Relaxed structures: FrLiHgSe2

In FrLiHgSe2, one Se atom in 10 was replaced by S, Cl or Bi. All runs used one cell of 25 atoms, in which the atoms and the lattice relaxed.

FrLiHgSe2 (I-4m2), relaxed in r2SCAN:
{"group": "I-4m2", "cell": {"a": 4.441, "c": 15.022}, "sites": [["Fr", "2a", 0, 0, 0], ["Hg", "2c", 0, 0.5, 0.25], ["Li", "2d", 0, 0.5, 0.75], ["Se", "4e", 0, 0, 0.3521]]}

FrLiHgSe2 (I-4m2), relaxed in r2SCAN+D3(BJ)-ATM:
{"group": "I-4m2", "cell": {"a": 4.406, "c": 14.902}, "sites": [["Fr", "2a", 0, 0, 0], ["Hg", "2c", 0, 0.5, 0.25], ["Li", "2d", 0, 0.5, 0.75], ["Se", "4e", 0, 0, 0.3533]]}

S substituting for Se in FrLiHgSe2 (I-4m2), 1 in 10, relaxed in r2SCAN:
25
Lattice="-4.43 -8.8486 0 8.8597 -4.4242 0 -2.2149 6.6364 7.4871" pbc="T T T"
Fr 0 -8.849 0
Se -2.21 -6.641 2.216
Se 2.206 -6.637 2.214
Se -2.215 -2.212 2.217
Se 2.224 -2.211 2.214
Se 6.639 -2.207 2.216
Hg 4.419 -6.64 3.741
Li -2.214 -4.429 3.746
Li 2.215 -4.424 3.736
Hg 0.011 -2.208 3.741
Li -2.216 0.005 3.746
Hg 0 2.212 3.733
Li 2.158 -8.849 3.785
Hg -0.001 -6.657 3.768
Hg 4.431 -2.191 3.768
Li 2.272 0.001 3.785
S 4.43 0 5.173
Se -4.442 -4.424 5.283
Se 0 -4.433 5.282
Se 4.43 -4.416 5.282
Se 0.012 -0.001 5.283
Fr 2.235 -2.195 7.475
Fr -2.234 2.233 7.471
Fr 2.234 2.191 7.471
Fr 6.625 2.195 7.475

S substituting for Se in FrLiHgSe2 (I-4m2), 1 in 10, relaxed in PBEsol:
25
Lattice="-4.3652 -8.7157 0 8.7303 -4.3577 0 -2.1825 6.5367 7.3326" pbc="T T T"
Fr 0 -8.716 0.001
Se -2.177 -6.542 2.126
Se 2.174 -6.538 2.125
Se -2.183 -2.179 2.13
Se 2.191 -2.178 2.125
Se 6.542 -2.173 2.126
Li 2.13 -8.716 3.708
Hg -0.001 -6.56 3.689
Hg 4.355 -6.538 3.665
Li -2.181 -4.363 3.668
Li 2.183 -4.358 3.659
Hg 0.01 -2.177 3.665
Hg 4.366 -2.155 3.689
Li -2.184 0.005 3.668
Li 2.235 0 3.708
Hg 0 2.179 3.657
S 4.365 0 5.106
Se -4.374 -4.357 5.217
Se 0 -4.367 5.216
Se 4.365 -4.348 5.216
Se 0.009 -0.001 5.217
Fr 2.203 -2.161 7.32
Fr -2.202 2.201 7.317
Fr 2.202 2.157 7.317
Fr 6.527 2.161 7.32

S substituting for Se in FrLiHgSe2 (I-4m2), 1 in 10, relaxed in r2SCAN+D3(BJ)-ATM:
25
Lattice="-4.3957 -8.7798 0 8.7911 -4.3897 0 -2.1977 6.5848 7.4277" pbc="T T T"
Fr 0 -8.78 0.001
Se -2.192 -6.59 2.18
Se 2.189 -6.586 2.179
Se -2.198 -2.195 2.182
Se 2.207 -2.194 2.179
Se 6.587 -2.189 2.18
Hg -0.001 -6.606 3.738
Hg 4.384 -6.588 3.712
Li -2.197 -4.394 3.716
Li 2.198 -4.39 3.706
Hg 0.011 -2.191 3.712
Hg 4.396 -2.174 3.738
Li -2.199 0.005 3.716
Hg 0 2.195 3.703
Li 2.144 -8.78 3.755
Li 2.252 0.001 3.755
S 4.396 0 5.152
Se -4.406 -4.389 5.259
Se 0 -4.397 5.258
Se 4.396 -4.382 5.258
Se 0.011 -0.001 5.259
Fr 2.22 -2.177 7.414
Fr -2.218 2.218 7.411
Fr 2.218 2.172 7.411
Fr 6.572 2.177 7.414

Cl substituting for Se in FrLiHgSe2 (I-4m2), 1 in 10, relaxed in r2SCAN:
25
Lattice="-4.5364 -8.9807 0 9.0533 -4.4805 0 -2.2584 6.7306 7.4919" pbc="T T T"
Fr -0.008 -8.977 0.044
Fr 4.562 -8.961 0.013
Fr 9.012 -4.492 0.013
Se -2.319 -6.781 2.255
Se 2.299 -6.743 2.257
Se -2.266 -2.246 2.252
Se 2.222 -2.23 2.257
Se 6.84 -2.192 2.255
Hg -0.022 -6.319 3.418
Hg 4.542 -2.654 3.418
Li 2.209 -8.955 3.755
Hg 4.548 -6.713 3.783
Li -2.365 -4.457 3.806
Hg -0.027 -2.26 3.783
Li -2.167 -0.036 3.806
Li 2.312 -0.018 3.755
Hg 0.002 2.244 3.844
Li 2.26 -4.486 3.858
Cl 4.529 0.004 5.112
Se -4.59 -4.465 5.335
Se 0.058 -0.027 5.335
Se -0.02 -4.488 5.356
Se 4.541 -4.485 5.356
Fr 2.276 2.207 7.418
Fr -2.272 2.282 7.418

Cl substituting for Se in FrLiHgSe2 (I-4m2), 1 in 10, relaxed in PBEsol:
25
Lattice="-4.4536 -8.8395 0 8.9 -4.4161 0 -2.2232 6.6278 7.3494" pbc="T T T"
Fr -0.003 -8.838 0.034
Fr 4.488 -8.824 0.009
Fr 8.86 -4.429 0.009
Se -2.278 -6.672 2.159
Se 2.262 -6.639 2.163
Se -2.226 -2.21 2.165
Se 2.186 -2.197 2.163
Se 6.726 -2.165 2.159
Hg -0.019 -6.26 3.402
Hg 4.467 -2.577 3.402
Li 2.186 -8.822 3.679
Hg 4.467 -6.615 3.712
Li -2.313 -4.391 3.728
Hg -0.02 -2.222 3.712
Li -2.139 -0.03 3.728
Li 2.262 -0.015 3.679
Li 2.224 -4.418 3.768
Hg 0.001 2.21 3.759
Cl 4.451 0.001 5.027
Se -4.509 -4.4 5.271
Se -0.02 -4.417 5.295
Se 4.468 -4.419 5.295
Se 0.056 -0.02 5.271
Fr -2.233 2.234 7.302
Fr 2.234 2.185 7.302

Cl substituting for Se in FrLiHgSe2 (I-4m2), 1 in 10, relaxed in r2SCAN+D3(BJ)-ATM:
25
Lattice="-4.5028 -8.8952 0 8.9889 -4.4393 0 -2.2431 6.6672 7.4296" pbc="T T T"
Fr -0.007 -8.892 0.043
Fr 4.532 -8.875 0.011
Fr 8.946 -4.453 0.011
Se -2.306 -6.718 2.214
Se 2.286 -6.679 2.217
Se -2.25 -2.225 2.213
Se 2.203 -2.209 2.217
Se 6.795 -2.17 2.214
Hg -0.021 -6.272 3.402
Hg 4.511 -2.616 3.402
Li 2.199 -8.871 3.723
Hg 4.516 -6.65 3.749
Hg -0.026 -2.239 3.749
Li 2.29 -0.017 3.723
Li -2.344 -4.416 3.774
Li 2.245 -4.444 3.823
Li -2.155 -0.033 3.774
Hg 0.002 2.223 3.806
Cl 4.496 0.003 5.078
Se -4.556 -4.424 5.31
Se -0.02 -4.446 5.332
Se 4.51 -4.442 5.332
Se 0.057 -0.025 5.31
Fr 2.261 2.189 7.365
Fr -2.258 2.257 7.365

Bi substituting for Se in FrLiHgSe2 (I-4m2), 1 in 10, spin-polarized, relaxed in r2SCAN:
25
Lattice="-4.4156 -9.0131 0 8.829 -4.5054 0 -2.2067 6.7592 7.6448" pbc="T T T"
Fr 4.302 -9.147 0.077
Fr -4.304 -8.878 0.077
Fr 0.092 -4.663 0.101
Fr 4.321 -4.349 0.101
Se 2.202 -6.752 2.249
Se 2.212 -2.26 2.249
Se -2.188 -6.713 2.268
Se -2.208 -2.253 2.256
Se 6.602 -2.299 2.268
Li 2.319 -9.019 3.558
Li 2.095 0.007 3.558
Hg 4.425 -6.747 3.821
Li -2.194 -4.506 3.794
Li 2.207 -4.506 3.832
Hg -0.012 -2.265 3.821
Li -2.221 -0.001 3.794
Hg 0 2.253 3.819
Hg 0.021 -6.904 3.916
Hg 4.393 -2.108 3.916
Se -4.537 -4.517 5.323
Se -0.018 -4.481 5.317
Se 4.432 -4.531 5.317
Se 0.122 0.01 5.323
Bi 4.415 0 5.767
Fr -2.208 -2.253 7.573

Bi substituting for Se in FrLiHgSe2 (I-4m2), 1 in 10, spin-polarized, relaxed in PBEsol:
25
Lattice="-4.3402 -8.8847 0 8.68 -4.4421 0 -2.1699 6.6634 7.4859" pbc="T T T"
Fr 4.236 -9.015 0.077
Fr -4.236 -8.754 0.077
Fr 0.089 -4.59 0.096
Fr 4.251 -4.294 0.096
Se -2.151 -6.608 2.178
Se 2.164 -6.649 2.16
Se 6.491 -2.276 2.178
Se -2.17 -2.221 2.158
Se 2.176 -2.236 2.16
Li 2.247 -8.892 3.488
Li 2.093 0.007 3.488
Hg 4.349 -6.658 3.739
Li -2.169 -4.435 3.718
Hg -0.009 -2.227 3.739
Li -2.171 -0.008 3.718
Hg 0 2.221 3.739
Hg 0.017 -6.785 3.832
Li 2.17 -4.442 3.75
Hg 4.323 -2.099 3.832
Se -4.483 -4.453 5.252
Se 4.365 -4.472 5.251
Se -0.025 -4.413 5.251
Se 0.143 0.011 5.252
Bi 4.34 0 5.679
Fr -2.17 -2.221 7.436

Bi substituting for Se in FrLiHgSe2 (I-4m2), 1 in 10, spin-polarized, relaxed in r2SCAN+D3(BJ)-ATM:
25
Lattice="-4.3768 -8.9478 0 8.7517 -4.473 0 -2.1875 6.7104 7.5814" pbc="T T T"
Fr 4.266 -9.081 0.076
Fr -4.267 -8.814 0.076
Fr 0.091 -4.628 0.097
Fr 4.285 -4.319 0.097
Se -2.167 -6.66 2.232
Se 2.184 -6.702 2.212
Se 6.542 -2.287 2.232
Se -2.188 -2.237 2.216
Se 2.191 -2.245 2.212
Li 2.289 -8.954 3.53
Li 2.086 0.007 3.53
Hg 4.387 -6.7 3.79
Li -2.179 -4.471 3.763
Li 2.188 -4.474 3.798
Hg -0.012 -2.247 3.79
Li -2.198 -0.003 3.763
Hg 0 2.237 3.789
Hg 0.021 -6.853 3.883
Hg 4.354 -2.094 3.883
Se -4.502 -4.484 5.298
Se 4.395 -4.498 5.291
Se -0.02 -4.45 5.291
Se 0.126 0.009 5.298
Bi 4.376 0 5.736
Fr -2.188 -2.237 7.512
